Relaxed crystal structures

Sr2LaSi (I4/mmm), relaxed in r2SCAN:
{"group": "I4/mmm", "cell": {"a": 4.005, "c": 38.709}, "sites": [["Sr", "4e", 0, 0, 0.0521], ["Sr", "4e", 0, 0, 0.3588], ["La", "4e", 0, 0, 0.2735], ["Si", "4e", 0, 0, 0.1921]]}

Sr2LaSi (Pnma), relaxed in r2SCAN:
{"group": "Pnma", "cell": {"a": 8.298, "b": 10.361, "c": 7.049}, "sites": [["Sr", "8d", 0.1736, 0.0679, 0.331], ["La", "4c", 0.0383, 0.25, 0.854], ["Si", "4c", 0.8755, 0.25, 0.4664]]}

Sr2LaSi (Cmcm), relaxed in r2SCAN:
{"group": "Cmcm", "cell": {"a": 4.458, "b": 35.449, "c": 4.106}, "sites": [["Si", "4c", 0, 0.4793, 0.25], ["La", "4c", 0, 0.0452, 0.25], ["Sr", "4c", 0, 0.3797, 0.25], ["Sr", "4c", 0, 0.2064, 0.25]]}

Sr2LaSi (P4/nmm), relaxed in r2SCAN:
{"group": "P4/nmm", "origin": 2, "cell": {"a": 4.364, "c": 18.869}, "sites": [["La", "2c", 0.25, 0.25, 0.0781], ["Si", "2c", 0.25, 0.25, 0.9123], ["Sr", "2c", 0.25, 0.25, 0.7515], ["Sr", "2c", 0.25, 0.25, 0.417]]}

Sr2LaSi (C2/c), relaxed in r2SCAN:
{"group": "C2/c", "cell": {"a": 80.431, "b": 8.15, "c": 7.829, "beta": 95.03}, "sites": [["Sr", "8f", 0.0222, 0.113, 0.1303], ["Sr", "8f", 0.0231, 0.3856, 0.6132], ["Sr", "8f", 0.0925, 0.2496, 0.9397], ["Sr", "8f", 0.1613, 0.1035, 0.276], ["Sr", "8f", 0.1621, 0.4006, 0.7365], ["Sr", "8f", 0.2059, 0.1366, 0.0032], ["Sr", "8f", 0.2062, 0.3641, 0.4955], ["Sr", "8f", 0.2499, 0.1165, 0.7546], ["La", "8f", 0.0653, 0.0739, 0.5927], ["La", "8f", 0.0656, 0.4269, 0.2369], ["La", "8f", 0.1193, 0.0736, 0.6426], ["La", "8f", 0.1196, 0.4259, 0.2863], ["Si", "8f", 0.0507, 0.2511, 0.902], ["Si", "8f", 0.0924, 0.1424, 0.3307], ["Si", "8f", 0.0926, 0.3581, 0.5487], ["Si", "8f", 0.1348, 0.2489, 0.9774]]}

Sr2LaSi (P21/c), relaxed in r2SCAN:
{"group": "P2_1/c", "cell": {"a": 40.501, "b": 8.214, "c": 7.85, "beta": 92.49}, "sites": [["Sr", "4e", 0.0964, 0.0031, 0.3153], ["Sr", "4e", 0.2353, 0.8626, 0.603], ["Sr", "4e", 0.2348, 0.1432, 0.078], ["Sr", "4e", 0.3241, 0.8803, 0.3085], ["Sr", "4e", 0.3235, 0.1203, 0.8081], ["Sr", "4e", 0.4118, 0.8736, 0.0286], ["Sr", "4e", 0.4118, 0.1265, 0.5294], ["Sr", "4e", 0.5, 0.8757, 0.75], ["La", "4e", 0.0387, 0.8201, 0.9908], ["La", "4e", 0.0439, 0.1609, 0.6301], ["La", "4e", 0.1506, 0.8188, 0.0131], ["La", "4e", 0.1514, 0.1737, 0.6537], ["Si", "4e", 0.0159, 0.0355, 0.2799], ["Si", "4e", 0.0977, 0.8874, 0.7135], ["Si", "4e", 0.0988, 0.1017, 0.9274], ["Si", "4e", 0.1802, 0.0044, 0.334]]}

Sr2LaSi (P21/c), relaxed in r2SCAN:
{"group": "P2_1/c", "cell": {"a": 49.504, "b": 8.166, "c": 7.858, "beta": 90.91}, "sites": [["Sr", "4e", 0.0457, 0.0001, 0.0046], ["Sr", "4e", 0.1374, 0.0011, 0.0138], ["Sr", "4e", 0.2494, 0.8575, 0.292], ["Sr", "4e", 0.25, 0.1465, 0.7594], ["Sr", "4e", 0.3218, 0.8817, 0.9821], ["Sr", "4e", 0.3218, 0.1187, 0.4798], ["Sr", "4e", 0.393, 0.8733, 0.6887], ["Sr", "4e", 0.3932, 0.1271, 0.1886], ["Sr", "4e", 0.4641, 0.8754, 0.3952], ["Sr", "4e", 0.4642, 0.1246, 0.8945], ["La", "4e", 0, 0.822, 0.6748], ["La", "4e", 0.0911, 0.8221, 0.6847], ["La", "4e", 0.0912, 0.1778, 0.3336], ["La", "4e", 0.1806, 0.8223, 0.6981], ["La", "4e", 0.1815, 0.1762, 0.3401], ["Si", "4e", 0.046, 0.8926, 0.3994], ["Si", "4e", 0.046, 0.1075, 0.6098], ["Si", "4e", 0.1378, 0.8929, 0.4076], ["Si", "4e", 0.1379, 0.1078, 0.6203], ["Si", "4e", 0.2055, -0.0015, 0.0196]]}

Sr2LaSi (P42/n), relaxed in r2SCAN:
{"group": "P4_2/n", "origin": 2, "cell": {"a": 13.128, "c": 6.738}, "sites": [["Sr", "8g", 0.1608, 0.6214, 0.7166], ["La", "8g", 0.1222, 0.2959, 0.5155], ["Sr", "8g", 0.0891, 0.5335, 0.2223], ["Si", "8g", 0.0611, 0.307, 0.0245]]}
